Relaxed structures from a DFT study of these cases:
- MoO2Cl2 adsorbed on a full inhibitor layer of butanethiol (bound by BuSH + OH* → C4H9S* + H2O; 5.2 per nm²) on amorphous InGaZnO4 with 6.9 OH per nm²
- the reaction [C4H9S]* + MoO2Cl2 → Cl* + [C4H9S]MoO2Cl at a full inhibitor layer of butanethiol (bound by BuSH + OH* → C4H9S* + H2O; 5.2 per nm²) on amorphous InGaZnO4 with 6.9 OH per nm²
- the reaction MoO2Cl2 → MoO2Cl* + Cl* at a full inhibitor layer of butanethiol (bound by BuSH + OH* → C4H9S* + H2O; 5.2 per nm²) on amorphous InGaZnO4 with 6.9 OH per nm²
- MoO2Cl2 adsorbed on a full inhibitor layer of butanethiol (bound by BuSH + OH* → C4H9S* + H2O; 5.2 per nm²), less one molecule per cell, on amorphous InGaZnO4 with 6.9 OH per nm²
- the reaction MoO2Cl2 → MoO2Cl* + Cl* at a full inhibitor layer of butanethiol (bound by BuSH + OH* → C4H9S* + H2O; 5.2 per nm²), less one molecule per cell, on amorphous InGaZnO4 with 6.9 OH per nm²
- the reaction [C4H9S]* + MoO2Cl2 → Cl* + [C4H9S]MoO2Cl at a full inhibitor layer of butanethiol (bound by BuSH + OH* → C4H9S* + H2O; 5.2 per nm²), less one molecule per cell, on amorphous InGaZnO4 with 6.9 OH per nm²

They can include metastable forms and reference structures, such as a clean host or a free molecule. Learned potentials proposed many of the starting structures, and made any amorphous part.

A slab (C20Cl2Ga12H54In12MoO52S5Zn12), relaxed in r2SCAN+rVV10 with the first 49 atoms held:
170
Lattice="10.829 0 0 0.3179 10.7511 0 0 0 30" pbc="T T F"
H 6.159 1.301 6.038
H 9.985 6.903 6
O 6.706 1.677 6.732
H 1.831 8.44 6.737
O 10.09 6.826 6.95
O 8.868 9.608 7.05
H 6.772 5.285 7.134
O 2.513 8.651 7.381
H 3.297 10.146 7.561
Zn 3.717 7.121 7.902
Zn 6.086 3.032 8.03
O 6.423 4.947 7.963
O 2.601 5.678 8.016
In 7.698 0.346 8.124
Zn 0.766 6.134 8.088
Ga 9.493 8.29 8.071
O 3.888 10.652 8.162
O 5.386 7.717 8.442
O 4.489 2.702 9.114
O 0.259 7.92 9.051
O 1.716 3.176 9.243
Zn 1.709 9.127 9.236
Ga 4.83 9.322 9.173
O 7.258 2.042 9.269
In 2.622 1.39 9.402
H 9.552 5.044 9.396
O 10.501 5.272 9.447
O 6.345 10.305 9.376
O 8.415 7.617 9.45
In 3.377 4.463 9.578
In 6.727 6.307 9.645
O 9.246 10.389 9.787
O 0.994 0.127 9.881
O 3.435 8.629 10.243
In 5.629 1.426 10.6
O 8.09 4.944 10.619
O 4.987 5.459 10.582
Ga 10.218 0.599 10.681
O 9.913 2.411 10.734
Zn 8.079 2.971 10.749
In 10.23 7.105 10.838
In 7.68 9.351 10.783
In 0.573 3.853 10.89
O 3.678 0.929 11.12
O 2.184 5.177 11.183
Zn 4.381 7.154 11.381
O 6.287 7.765 11.385
O 6.467 2.804 11.964
Zn 2.419 8.977 11.968
O 0.605 8.483 11.781
O 6.609 0.12 11.957
O 10.371 5.43 12.197
Zn 5.669 4.578 12.32
O 8.803 8.28 12.328
O 1.552 2.388 12.385
O 10.012 0.293 12.518
Ga 8.649 4.909 12.573
Ga 2.968 1.236 12.773
O 3.34 7.436 12.952
Ga 10.278 9.274 13.003
In 2.382 5.503 13.217
O 7.092 5.739 13.155
Ga 7.138 7.603 13.158
O 2.756 10.296 13.339
O 8.767 3.126 13.365
In 10.655 2.163 13.53
In 6.602 1.377 13.563
O 4.189 4.568 13.648
O 4.397 1.639 13.878
O 5.944 8.783 14.024
Zn 4.05 8.789 14.204
H 0.936 7.344 14.512
O 11.064 8.853 14.589
O 1.241 6.409 14.693
Ga 4.57 3.224 14.849
O 0.681 3.755 14.783
O 7.617 0.143 14.902
O 6.437 3.028 14.968
O 9.01 5.172 14.962
O 8.118 7.915 14.993
Zn 1.622 10.187 15.021
O 0.162 0.955 15.217
Ga 8.187 3.521 15.198
Ga 7.015 9.379 15.426
Ga 10.83 5.329 15.608
Zn 9.11 0.715 16.049
Ga 8.301 6.47 16.11
Zn 10.13 8.55 16.209
S 3.347 9.444 16.275
O 9.163 2.595 16.404
H 2.332 7.255 16.461
In 0.64 2.564 16.619
S 3.426 2.827 16.735
O 10.02 6.758 16.738
H 6.607 1.001 17.121
C 2.887 7.89 17.147
O 0.542 4.608 17.284
O 9.625 10.005 17.294
S 6.807 5.56 17.431
H 3.842 7.407 17.379
H 4.932 0.673 17.566
H 4.439 4.828 17.61
H 2.665 4.926 17.625
S 6.546 9.396 17.604
H 8.757 9.774 17.686
C 5.971 0.461 17.826
C 3.522 4.293 17.844
H 10.847 4.977 18.003
H 1.228 8.786 18.207
C 2.112 8.169 18.421
S 0.895 1.223 18.629
H 9.417 1.969 18.798
H 1.742 7.21 18.803
H 8.201 4.242 18.882
C 7.852 5.276 18.935
H 8.719 5.938 18.882
H 3.273 9.837 19.089
C 6.266 0.893 19.254
H 6.303 1.991 19.262
C 3.499 3.842 19.297
H 2.767 3.038 19.423
H 7.266 0.552 19.548
C 10.119 1.477 19.476
H 6.05 7.309 19.538
C 2.963 8.862 19.473
H 4.475 3.424 19.568
H 3.879 8.28 19.629
H 9.718 0.482 19.681
H 4.247 0.802 19.963
H 2.117 5.325 19.991
H 3.789 5.849 20.046
H 6.17 4.899 20.231
C 3.133 4.99 20.231
C 7.062 5.537 20.209
H 5.475 10.078 20.216
C 5.229 0.419 20.262
H 7.565 7.619 20.329
C 6.663 6.997 20.389
H 10.683 3.266 20.528
H 1.334 9.651 20.648
C 10.276 2.273 20.761
C 2.231 9.042 20.79
H 8.225 2.913 20.878
H 7.687 5.22 21.054
O 10.472 6.392 21.094
H 1.938 8.066 21.191
H 0.192 1.783 21.401
C 8.963 2.418 21.519
H 2.855 9.533 21.541
C 5.543 0.854 21.686
H 8.552 1.425 21.728
H 5.656 1.941 21.75
C 3.198 4.58 21.696
H 4.968 6.74 21.72
C 5.923 7.27 21.691
H 5.711 8.335 21.808
Cl 9.427 9.389 21.804
H 2.536 3.731 21.888
H 6.475 0.407 22.04
H 4.211 4.279 21.977
H 4.751 0.562 22.378
H 2.899 5.396 22.357
Mo 10.112 7.342 22.435
H 9.568 4.17 22.628
H 6.503 6.946 22.558
C 9.125 3.19 22.819
O 8.828 6.596 23.211
H 8.171 3.352 23.324
H 9.787 2.659 23.508
Cl 1.005 7.387 23.881

A slab (C20Cl2Ga12H54In12MoO52S5Zn12), relaxed in r2SCAN+rVV10 with the first 49 atoms held:
170
Lattice="10.829 0 0 0.3179 10.7511 0 0 0 30" pbc="T T F"
H 6.159 1.301 6.038
H 9.985 6.903 6
O 6.706 1.677 6.732
H 1.831 8.44 6.737
O 10.09 6.826 6.95
O 8.868 9.608 7.05
H 6.772 5.285 7.134
O 2.513 8.651 7.381
H 3.297 10.146 7.561
Zn 3.717 7.121 7.902
Zn 6.086 3.032 8.03
O 6.423 4.947 7.963
O 2.601 5.678 8.016
In 7.698 0.346 8.124
Zn 0.766 6.134 8.088
Ga 9.493 8.29 8.071
O 3.888 10.652 8.162
O 5.386 7.717 8.442
O 4.489 2.702 9.114
O 0.259 7.92 9.051
O 1.716 3.176 9.243
Zn 1.709 9.127 9.236
Ga 4.83 9.322 9.173
O 7.258 2.042 9.269
In 2.622 1.39 9.402
H 9.552 5.044 9.396
O 10.501 5.272 9.447
O 6.345 10.305 9.376
O 8.415 7.617 9.45
In 3.377 4.463 9.578
In 6.727 6.307 9.645
O 9.246 10.389 9.787
O 0.994 0.127 9.881
O 3.435 8.629 10.243
In 5.629 1.426 10.6
O 8.09 4.944 10.619
O 4.987 5.459 10.582
Ga 10.218 0.599 10.681
O 9.913 2.411 10.734
Zn 8.079 2.971 10.749
In 10.23 7.105 10.838
In 7.68 9.351 10.783
In 0.573 3.853 10.89
O 3.678 0.929 11.12
O 2.184 5.177 11.183
Zn 4.381 7.154 11.381
O 6.287 7.765 11.385
O 6.467 2.804 11.964
Zn 2.419 8.977 11.968
O 6.645 0.143 11.944
O 0.604 8.454 11.853
O 10.368 5.425 12.191
Zn 5.644 4.574 12.324
O 8.819 8.284 12.308
O 1.554 2.37 12.387
O 10.045 0.294 12.536
Ga 8.644 4.908 12.55
Ga 2.966 1.215 12.777
O 3.332 7.407 12.926
O 7.082 5.725 13.141
Ga 7.161 7.594 13.138
Ga 10.271 9.275 13.059
In 2.34 5.489 13.225
O 8.767 3.126 13.35
O 2.764 10.28 13.361
In 6.622 1.395 13.554
In 10.673 2.156 13.558
O 4.158 4.557 13.664
O 4.409 1.631 13.866
O 5.996 8.867 13.921
Zn 4.118 8.731 14.127
H 0.904 7.441 14.501
O 1.193 6.498 14.633
O 0.694 3.832 14.706
O 10.99 8.952 14.709
Ga 4.535 3.206 14.85
O 7.705 0.168 14.851
O 8.122 7.914 14.907
O 6.411 3.041 14.994
O 8.994 5.202 14.956
Zn 1.695 10.136 15.083
Ga 8.17 3.552 15.156
O 0.302 0.994 15.306
Ga 7.073 9.399 15.336
Ga 10.821 5.403 15.542
Zn 9.163 0.741 16.009
Ga 8.286 6.522 16.08
S 3.451 9.162 16.208
O 9.213 2.627 16.294
H 2.578 6.905 16.378
Zn 10.264 8.62 16.468
In 0.628 2.666 16.614
H 5.988 0.976 16.727
S 3.322 2.662 16.71
O 9.997 6.802 16.726
H 4.28 7.055 16.871
C 3.279 7.484 16.976
O 0.717 4.75 17.17
S 6.705 5.624 17.309
O 9.696 10.18 17.441
H 4.573 0.299 17.546
S 6.668 9.461 17.509
C 5.655 0.418 17.604
H 8.765 9.963 17.714
H 2.881 4.717 17.84
H 4.591 4.268 17.949
H 0.283 5.181 17.916
C 3.569 3.902 18.045
Cl 1.77 10.621 18.327
C 2.868 7.526 18.434
H 1.885 7.988 18.536
H 9.24 4.014 18.591
H 5.749 2.176 18.77
H 2.737 6.487 18.756
C 6.073 1.133 18.869
H 7.16 1.154 18.937
C 7.187 6.255 18.974
H 6.982 7.326 18.988
H 4.047 9.226 18.991
S 10.768 2.253 19.066
H 8.261 6.12 19.111
H 2.618 2.423 19.311
H 4.828 7.694 19.282
C 3.302 3.27 19.409
C 3.867 8.211 19.353
H 8.47 2.725 19.502
C 9.362 3.351 19.45
Cl 10.411 8.306 19.708
H 4.228 2.859 19.812
H 5.331 5.554 19.794
Mo 10.682 10.638 19.819
H 4.396 0.492 20.048
H 1.764 4.635 20.021
O 8.767 0.382 20.126
C 5.489 0.519 20.135
H 6.693 4.498 20.122
C 6.393 5.551 20.058
H 6.134 10.226 20.208
C 2.71 4.247 20.414
H 3.368 5.114 20.529
H 10.531 4.663 20.706
C 9.586 4.109 20.751
H 8.8 4.863 20.839
C 3.397 8.267 20.799
H 2.457 8.814 20.887
H 3.233 7.266 21.208
O 0.324 0.02 21.296
H 5.648 2.323 21.34
H 6.137 7.247 21.346
C 5.898 1.259 21.402
C 6.569 6.243 21.408
H 4.13 8.769 21.435
H 6.973 1.178 21.561
H 7.635 6.39 21.614
H 1.821 2.719 21.66
C 2.484 3.581 21.763
H 10.364 2.495 21.953
H 8.625 2.662 22.009
C 9.559 3.234 21.998
H 3.427 3.222 22.183
H 5.392 0.855 22.28
H 4.85 5.345 22.381
H 2.039 4.271 22.483
C 5.923 5.466 22.546
H 6.358 4.467 22.636
C 9.679 4.058 23.271
H 10.597 4.651 23.27
H 8.842 4.753 23.37
H 6.056 5.975 23.502
H 9.693 3.424 24.158

A slab (C20Ga12H54In12O50S5Zn12), relaxed in r2SCAN+rVV10 with the first 49 atoms held:
165
Lattice="10.829 0 0 0.3179 10.7511 0 0 0 32.5" pbc="T T F"
H 6.159 1.301 6.038
H 9.985 6.903 6
O 6.706 1.677 6.732
H 1.831 8.44 6.737
O 10.09 6.826 6.95
O 8.868 9.608 7.05
H 6.772 5.285 7.134
O 2.513 8.651 7.381
H 3.297 10.146 7.561
Zn 3.717 7.121 7.902
Zn 6.086 3.032 8.03
O 6.423 4.947 7.963
O 2.601 5.678 8.016
In 7.698 0.346 8.124
Zn 0.766 6.134 8.088
Ga 9.493 8.29 8.071
O 3.888 10.652 8.162
O 5.386 7.717 8.442
O 4.489 2.702 9.114
O 0.259 7.92 9.051
O 1.716 3.176 9.243
Zn 1.709 9.127 9.236
Ga 4.83 9.322 9.173
O 7.258 2.042 9.269
In 2.622 1.39 9.402
H 9.552 5.044 9.396
O 10.501 5.272 9.447
O 6.345 10.305 9.376
O 8.415 7.617 9.45
In 3.377 4.463 9.578
In 6.727 6.307 9.645
O 9.246 10.389 9.787
O 0.994 0.127 9.881
O 3.435 8.629 10.243
In 5.629 1.426 10.6
O 8.09 4.944 10.619
O 4.987 5.459 10.582
Ga 10.218 0.599 10.681
O 9.913 2.411 10.734
Zn 8.079 2.971 10.749
In 10.23 7.105 10.838
In 7.68 9.351 10.783
In 0.573 3.853 10.89
O 3.678 0.929 11.12
O 2.184 5.177 11.183
Zn 4.381 7.154 11.381
O 6.287 7.765 11.385
O 6.467 2.804 11.964
Zn 2.419 8.977 11.968
O 0.606 8.486 11.776
O 6.616 0.119 11.962
O 10.374 5.43 12.192
Zn 5.665 4.576 12.324
O 8.807 8.279 12.316
O 1.544 2.369 12.376
O 10.009 0.295 12.524
Ga 8.653 4.914 12.582
Ga 2.963 1.228 12.771
O 3.34 7.433 12.951
Ga 10.278 9.273 12.995
Ga 7.134 7.613 13.15
In 2.374 5.497 13.219
O 7.086 5.746 13.152
O 8.765 3.112 13.347
O 2.759 10.288 13.35
In 10.658 2.157 13.542
In 6.597 1.377 13.566
O 4.181 4.567 13.664
O 4.398 1.644 13.858
O 5.939 8.788 14.031
Zn 4.044 8.775 14.217
H 0.929 7.379 14.485
O 11.06 8.867 14.585
O 0.7 3.774 14.744
O 1.231 6.443 14.665
Ga 4.565 3.216 14.853
O 9.022 5.176 14.894
O 7.573 0.175 14.969
O 6.431 3.045 14.957
O 8.143 7.945 14.952
Zn 1.632 10.175 15.035
Ga 8.183 3.529 15.171
O 0.198 0.962 15.25
Ga 7.008 9.378 15.437
Ga 10.839 5.348 15.572
Ga 8.274 6.463 16.029
Zn 9.122 0.734 16.061
Zn 10.115 8.524 16.19
O 9.198 2.622 16.348
S 3.344 9.399 16.306
H 2.472 7.139 16.438
In 0.67 2.599 16.616
S 3.426 2.613 16.702
O 9.971 6.732 16.718
O 0.696 4.686 17.212
C 2.937 7.814 17.155
S 6.71 5.537 17.257
O 9.645 9.999 17.275
H 3.911 7.407 17.444
H 6.698 0.821 17.52
S 6.563 9.182 17.619
H 8.799 9.744 17.689
H 4.494 4.405 17.905
H 0.2 5.055 17.95
H 5.035 0.482 18
C 3.62 3.787 18.106
H 2.735 4.423 18.107
H 1.126 8.532 18.09
C 6.076 0.189 18.159
C 2.058 8.023 18.373
H 9.353 2.761 18.748
H 1.766 7.029 18.739
S 0.635 1.561 18.83
H 8.581 5.42 18.8
C 7.547 5.762 18.885
H 9.136 1.053 19.091
H 7.555 6.832 19.104
H 2.999 9.801 19.111
C 9.736 1.93 19.342
H 3.208 2.066 19.331
C 3.749 3.012 19.413
C 2.733 8.807 19.486
C 6.477 0.329 19.621
H 4.798 2.76 19.596
H 6.848 3.921 19.729
H 3.674 8.309 19.749
H 6.574 1.4 19.845
H 7.794 10.652 19.769
C 6.815 4.991 19.964
H 5.758 5.278 19.969
H 2.129 4.028 20.358
H 0.905 9.44 20.438
H 5.708 9.385 20.37
H 4.52 0.15 20.482
C 3.167 3.771 20.599
C 5.827 10.447 20.609
H 3.7 4.717 20.748
C 1.842 8.949 20.709
C 9.625 2.236 20.826
H 8.587 2.531 21.026
H 10.252 3.101 21.07
H 1.604 7.975 21.144
H 8.484 4.981 21.32
C 7.42 5.239 21.342
H 9.384 0.203 21.464
H 2.321 9.553 21.484
H 0.202 0.793 21.566
H 7.367 6.309 21.573
C 9.989 1.075 21.74
H 2.602 2.028 21.732
C 3.198 2.934 21.869
C 6.293 10.606 22.049
H 4.217 2.628 22.116
H 6.743 3.37 22.209
H 7.262 10.123 22.204
H 6.092 0.911 22.309
C 6.713 4.441 22.428
H 5.661 4.727 22.503
H 2.795 3.478 22.726
H 5.585 10.169 22.754
C 9.777 1.411 23.209
H 8.739 1.695 23.402
H 7.173 4.594 23.404
H 10.409 2.25 23.511
H 10.014 0.565 23.856

A slab (C20Ga12H54In12O50S5Zn12), relaxed in r2SCAN+rVV10 with the first 49 atoms held:
165
Lattice="10.829 0 0 0.3179 10.7511 0 0 0 32.5" pbc="T T F"
H 6.159 1.301 6.038
H 9.985 6.903 6
O 6.706 1.677 6.732
H 1.831 8.44 6.737
O 10.09 6.826 6.95
O 8.868 9.608 7.05
H 6.772 5.285 7.134
O 2.513 8.651 7.381
H 3.297 10.146 7.561
Zn 3.717 7.121 7.902
Zn 6.086 3.032 8.03
O 6.423 4.947 7.963
O 2.601 5.678 8.016
In 7.698 0.346 8.124
Zn 0.766 6.134 8.088
Ga 9.493 8.29 8.071
O 3.888 10.652 8.162
O 5.386 7.717 8.442
O 4.489 2.702 9.114
O 0.259 7.92 9.051
O 1.716 3.176 9.243
Zn 1.709 9.127 9.236
Ga 4.83 9.322 9.173
O 7.258 2.042 9.269
In 2.622 1.39 9.402
H 9.552 5.044 9.396
O 10.501 5.272 9.447
O 6.345 10.305 9.376
O 8.415 7.617 9.45
In 3.377 4.463 9.578
In 6.727 6.307 9.645
O 9.246 10.389 9.787
O 0.994 0.127 9.881
O 3.435 8.629 10.243
In 5.629 1.426 10.6
O 8.09 4.944 10.619
O 4.987 5.459 10.582
Ga 10.218 0.599 10.681
O 9.913 2.411 10.734
Zn 8.079 2.971 10.749
In 10.23 7.105 10.838
In 7.68 9.351 10.783
In 0.573 3.853 10.89
O 3.678 0.929 11.12
O 2.184 5.177 11.183
Zn 4.381 7.154 11.381
O 6.287 7.765 11.385
O 6.467 2.804 11.964
Zn 2.419 8.977 11.968
O 0.601 8.495 11.768
O 6.614 0.122 11.952
O 10.363 5.434 12.199
Zn 5.664 4.579 12.321
O 8.801 8.283 12.334
O 1.556 2.391 12.393
O 10.014 0.304 12.52
Ga 8.638 4.912 12.55
Ga 2.962 1.224 12.769
O 3.344 7.439 12.953
Ga 10.277 9.283 12.995
In 2.383 5.509 13.216
O 7.093 5.742 13.152
Ga 7.143 7.607 13.171
O 2.754 10.29 13.346
O 8.77 3.141 13.358
In 10.662 2.164 13.545
In 6.599 1.373 13.563
O 4.181 4.554 13.644
O 4.41 1.62 13.85
O 5.947 8.783 14.037
Zn 4.05 8.78 14.223
H 0.938 7.361 14.491
O 11.067 8.867 14.574
O 1.229 6.422 14.667
Ga 4.551 3.193 14.832
O 0.622 3.77 14.785
O 7.625 0.141 14.887
O 6.423 3.037 14.992
O 8.128 7.918 15.027
Zn 1.623 10.187 15.035
O 8.946 5.168 15.063
O 0.185 0.969 15.242
Ga 8.193 3.493 15.179
Ga 7.018 9.382 15.442
Ga 10.824 5.359 15.615
Zn 9.123 0.705 16.033
Ga 8.286 6.48 16.197
Zn 10.103 8.549 16.17
S 3.335 9.43 16.297
O 9.152 2.579 16.403
H 2.42 7.196 16.488
In 0.595 2.607 16.659
S 3.368 2.78 16.686
O 10.045 6.77 16.737
H 6.511 1.089 17.048
O 0.704 4.689 17.249
C 2.917 7.87 17.184
O 9.625 9.998 17.277
H 3.385 5.1 17.363
H 4.847 0.71 17.497
H 3.892 7.451 17.455
S 6.521 9.491 17.613
H 8.749 9.803 17.674
C 5.891 0.549 17.768
C 3.802 4.185 17.782
H 4.89 4.25 17.758
S 6.859 5.983 17.78
H 0.224 5.091 17.981
H 1.142 8.628 18.157
C 2.074 8.11 18.422
H 9.211 1.294 18.723
S 0.793 1.372 18.751
H 1.78 7.124 18.808
H 8.38 7.586 18.792
H 3.043 9.888 19.11
C 6.16 1.052 19.176
H 6.062 2.146 19.153
H 9.748 3.7 19.16
C 3.32 3.985 19.206
H 2.231 4.065 19.242
C 7.863 6.7 19.162
H 7.2 0.844 19.453
C 9.947 1.588 19.467
H 8.615 5.966 19.451
C 2.789 8.901 19.506
H 3.561 2.973 19.551
H 3.866 6.013 19.687
H 3.739 8.406 19.745
H 4.19 0.704 19.962
C 9.646 2.986 19.987
H 6.085 7.594 19.971
C 3.97 5.013 20.125
C 5.228 0.489 20.24
H 5.046 4.816 20.162
H 9.894 0.86 20.284
H 8.587 3.022 20.279
C 6.979 7.079 20.338
H 5.635 10.148 20.263
H 1.002 9.56 20.52
H 10.554 5.549 20.807
H 7.976 8.919 20.807
C 1.943 9.059 20.759
H 0.736 3.27 20.903
H 6.635 6.176 20.853
C 10.512 3.407 21.166
H 1.706 8.086 21.201
C 7.713 7.986 21.321
C 3.386 5.007 21.529
H 2.325 5.267 21.509
H 2.457 9.656 21.515
C 5.529 1.064 21.616
H 5.434 2.154 21.611
C 10.265 4.846 21.596
H 8.66 7.522 21.619
H 9.207 5.018 21.815
H 6.551 0.825 21.926
H 10.315 2.731 22.005
H 3.473 4.018 21.988
H 3.894 5.725 22.176
H 5.925 8.758 22.272
H 4.851 0.674 22.377
H 10.836 5.106 22.49
C 6.871 8.289 22.553
H 6.636 7.373 23.1
H 7.387 8.965 23.237

A slab (C20Ga12H54In12O50S5Zn12), relaxed in r2SCAN+rVV10 with the first 49 atoms held:
165
Lattice="10.829 0 0 0.3179 10.7511 0 0 0 32.5" pbc="T T F"
H 6.159 1.301 6.038
H 9.985 6.903 6
O 6.706 1.677 6.732
H 1.831 8.44 6.737
O 10.09 6.826 6.95
O 8.868 9.608 7.05
H 6.772 5.285 7.134
O 2.513 8.651 7.381
H 3.297 10.146 7.561
Zn 3.717 7.121 7.902
Zn 6.086 3.032 8.03
O 6.423 4.947 7.963
O 2.601 5.678 8.016
In 7.698 0.346 8.124
Zn 0.766 6.134 8.088
Ga 9.493 8.29 8.071
O 3.888 10.652 8.162
O 5.386 7.717 8.442
O 4.489 2.702 9.114
O 0.259 7.92 9.051
O 1.716 3.176 9.243
Zn 1.709 9.127 9.236
Ga 4.83 9.322 9.173
O 7.258 2.042 9.269
In 2.622 1.39 9.402
H 9.552 5.044 9.396
O 10.501 5.272 9.447
O 6.345 10.305 9.376
O 8.415 7.617 9.45
In 3.377 4.463 9.578
In 6.727 6.307 9.645
O 9.246 10.389 9.787
O 0.994 0.127 9.881
O 3.435 8.629 10.243
In 5.629 1.426 10.6
O 8.09 4.944 10.619
O 4.987 5.459 10.582
Ga 10.218 0.599 10.681
O 9.913 2.411 10.734
Zn 8.079 2.971 10.749
In 10.23 7.105 10.838
In 7.68 9.351 10.783
In 0.573 3.853 10.89
O 3.678 0.929 11.12
O 2.184 5.177 11.183
Zn 4.381 7.154 11.381
O 6.287 7.765 11.385
O 6.467 2.804 11.964
Zn 2.419 8.977 11.968
O 0.602 8.483 11.79
O 6.61 0.118 11.961
O 10.375 5.437 12.198
Zn 5.652 4.577 12.321
O 8.804 8.275 12.308
O 1.56 2.375 12.358
O 10.001 0.294 12.517
Ga 8.647 4.922 12.556
Ga 2.97 1.225 12.776
O 3.323 7.415 12.946
Ga 10.266 9.271 13.006
Ga 7.142 7.602 13.149
In 2.33 5.479 13.244
O 7.088 5.737 13.153
O 8.777 3.143 13.344
O 2.762 10.286 13.345
In 10.66 2.181 13.487
In 6.582 1.371 13.564
O 4.174 4.577 13.66
O 4.397 1.66 13.868
O 5.939 8.772 14.015
Zn 4.044 8.722 14.225
H 0.933 7.411 14.545
O 11.01 8.884 14.617
O 0.718 3.846 14.693
O 1.252 6.483 14.734
O 7.603 0.153 14.927
Ga 4.587 3.244 14.854
O 8.166 7.942 14.946
O 6.45 3.026 14.958
O 9.01 5.194 14.96
Zn 1.61 10.171 15.006
O 0.224 1.004 15.175
Ga 8.198 3.536 15.167
Ga 7.018 9.367 15.411
Ga 10.825 5.386 15.588
Zn 9.118 0.743 15.987
Ga 8.246 6.489 16.081
O 9.214 2.621 16.348
Zn 10.08 8.564 16.271
S 3.344 9.453 16.275
In 0.674 2.611 16.535
S 3.406 2.663 16.682
H 2.549 7.189 16.675
O 9.944 6.762 16.779
S 6.483 5.582 17.043
O 0.609 4.647 17.237
C 2.969 7.978 17.3
O 9.831 10.133 17.294
H 6.822 0.778 17.413
S 6.544 9.177 17.551
H 3.948 7.657 17.67
H 4.007 4.746 17.772
H 10.627 10.47 17.762
H 10.85 4.958 17.934
H 1.045 8.573 18.04
C 6.231 0.178 18.109
H 5.199 0.532 18.055
C 3.555 3.812 18.109
H 2.531 4.027 18.413
C 2.039 8.334 18.442
S 0.837 1.312 18.634
C 6.761 5.931 18.821
H 9.321 1.844 18.925
H 8.847 5.443 18.947
H 1.652 6.278 18.935
H 6.876 7.01 18.935
H 2.384 9.247 18.939
H 5.396 3.146 19.007
C 4.325 3.164 19.246
H 4.005 2.121 19.34
H 5.818 5.65 19.295
H 7.778 4.109 19.371
C 6.791 0.281 19.516
C 7.916 5.192 19.471
C 1.892 7.209 19.458
H 8.127 10.627 19.518
C 10.206 1.945 19.556
H 6.873 1.345 19.775
H 10.354 3.009 19.758
H 2.855 7.048 19.957
H 10.666 7.616 20.001
H 6.16 9.271 20.304
H 4.317 4.931 20.502
C 0.815 7.53 20.486
H 9.953 0.11 20.643
C 4.081 3.864 20.579
C 6.267 10.328 20.573
H 5.254 10.747 20.564
H 3.011 3.809 20.81
C 10.036 1.182 20.861
C 8.034 5.588 20.942
H 8.255 6.659 21.003
H 1.021 8.483 20.982
H 10.071 4.9 21.215
H 9.077 1.476 21.307
H 0.745 6.761 21.257
H 1.277 1.107 21.431
H 7.061 5.448 21.429
H 5.959 3.265 21.486
C 4.888 3.233 21.706
H 8.847 3.73 21.706
C 9.093 4.794 21.691
H 4.613 2.183 21.836
C 0.323 1.413 21.871
H 7.866 9.986 21.996
C 6.873 10.443 21.965
H 0.409 2.489 22.068
H 6.669 0.739 22.258
H 4.726 3.743 22.657
H 9.189 5.13 22.725
H 6.254 9.953 22.718
H 0.331 10.339 22.997
C 0.083 0.664 23.174
H 9.976 0.98 23.642
H 0.887 0.832 23.891
